Relaxed crystal structures

CdSbBr (P21/m), relaxed in rev-vdW-DF2:
{"group": "P2_1/m", "cell": {"a": 4.794, "b": 4.222, "c": 9.297, "beta": 101.22}, "sites": [["Cd", "2e", -0.1445, 0.25, 0.2981], ["Sb", "2e", 0.3817, 0.25, 0.0757], ["Br", "2e", 0.7791, 0.25, 0.6058]]}

CdSbBr (Cmcm), relaxed in rev-vdW-DF2:
{"group": "Cmcm", "cell": {"a": 5.048, "b": 18.992, "c": 4.263}, "sites": [["Cd", "4c", 0, 0.1175, 0.25], ["Sb", "4c", 0, 0.5501, 0.25], ["Br", "4c", 0, 0.7976, 0.25]]}

CdAsI (Cmcm), relaxed in rev-vdW-DF2:
{"group": "Cmcm", "cell": {"a": 4.454, "b": 22.162, "c": 4.143}, "sites": [["Cd", "4c", 0, 0.0983, 0.25], ["As", "4c", 0, 0.5322, 0.25], ["I", "4c", 0, 0.8155, 0.25]]}

HgAsI (P21/m), relaxed in rev-vdW-DF2:
{"group": "P2_1/m", "cell": {"a": 4.521, "b": 3.935, "c": 10.925, "beta": 97.25}, "sites": [["Hg", "2e", -0.1287, 0.25, 0.2228], ["As", "2e", 0.4113, 0.25, 0.0616], ["I", "2e", 0.7632, 0.25, 0.6346]]}

ZnSbI (Cmcm), relaxed in rev-vdW-DF2:
{"group": "Cmcm", "cell": {"a": 4.634, "b": 21.117, "c": 4.204}, "sites": [["Zn", "4c", 0, 0.1052, 0.25], ["Sb", "4c", 0, 0.5452, 0.25], ["I", "4c", 0, 0.8159, 0.25]]}

ZnSbBr (Cmcm), relaxed in rev-vdW-DF2:
{"group": "Cmcm", "cell": {"a": 4.683, "b": 19.092, "c": 4.075}, "sites": [["Zn", "4c", 0, 0.1151, 0.25], ["Sb", "4c", 0, 0.551, 0.25], ["Br", "4c", 0, 0.8083, 0.25]]}
